Relaxed crystal structures

NaGa(CO3)2 (R-3), relaxed in r2SCAN:
{"group": "R-3", "cell": {"a": 4.68, "c": 15.918}, "sites": [["Na", "3a", 0, 0, 0], ["Ga", "3b", 0, 0, 0.5], ["C", "6c", 0, 0, 0.2368], ["O", "18f", 0.035, 0.2901, 0.2385]]}

Na3MgNbO5 (P-1), relaxed in r2SCAN:
{"group": "P-1", "cell": {"a": 5.492, "b": 6.306, "c": 7.25, "alpha": 73.37, "beta": 72.88, "gamma": 71.61}, "sites": [["Nb", "2i", 0.1187, 0.1527, 0.7908], ["Mg", "2i", 0.2975, 0.4585, 0.3992], ["Na", "2i", 0.5199, 0.7361, -0.0049], ["Na", "2i", 0.718, 0.0402, 0.6034], ["Na", "2i", 0.9019, 0.3495, 0.1998], ["O", "2i", 0.1651, 0.0482, 0.0723], ["O", "2i", 0.381, 0.3428, 0.685], ["O", "2i", 0.012, 0.2601, 0.5327], ["O", "2i", 0.8237, 0.4239, 0.8595], ["O", "2i", 0.3693, 0.8808, 0.7096]]}

Na3MgVO5 (C2/m), relaxed in r2SCAN:
{"group": "C2/m", "cell": {"a": 5.289, "b": 14.979, "c": 5.569, "beta": 108}, "sites": [["Na", "2a", 0, 0, 0], ["Mg", "4g", 0, 0.1992, 0], ["V", "4g", 0, 0.3966, 0], ["Na", "2d", 0, 0.5, 0.5], ["Na", "4h", 0, 0.0959, 0.5], ["Na", "4h", 0, 0.2942, 0.5], ["O", "4i", 0.694, 0, 0.1979], ["O", "8j", 0.7278, 0.1899, 0.2028], ["O", "8j", 0.779, 0.3921, 0.2009]]}

Na3MgNbO5 (P-1), relaxed in r2SCAN:
{"group": "P-1", "cell": {"a": 5.414, "b": 8.203, "c": 6.443, "alpha": 68.54, "beta": 105.78, "gamma": 70.85}, "sites": [["Na", "1a", 0, 0, 0], ["Mg", "2i", 0.8021, 0.396, 0.001], ["Nb", "2i", 0.6066, 0.7903, 0.0008], ["Na", "1b", 0, 0, 0.5], ["Na", "2i", 0.8019, 0.3891, 0.506], ["Na", "2i", 0.593, 0.7935, 0.4999], ["O", "2i", 0.7403, 0.9164, 0.2064], ["O", "2i", 0.5817, 0.3044, 0.2059], ["O", "2i", 0.965, 0.5309, 0.2035], ["O", "2i", 0.4169, 0.6989, 0.209], ["O", "2i", 0.2007, 0.1328, 0.2086]]}

Na3MgNbO5 (P1), relaxed in r2SCAN:
{"group": "P1", "cell": {"a": 5.443, "b": 5.521, "c": 4.893, "alpha": 63.85, "beta": 62.94, "gamma": 80.77}, "sites": [["Nb", "1a", 0, 0, 0.07], ["Mg", "1a", 0.6051, 0.2155, 0.6433], ["Na", "1a", 0.7971, 0.6059, 0.8344], ["Na", "1a", 0.3862, 0.7924, 0.4411], ["Na", "1a", 0.2296, 0.4089, 0.2125], ["O", "1a", -0.0333, 0.0262, 0.4549], ["O", "1a", 0.3627, 0.8543, 0.9002], ["O", "1a", 0.2198, 0.3491, 0.7278], ["O", "1a", 0.668, 0.177, 0.0347], ["O", "1a", 0.8221, 0.6367, 0.2878]]}
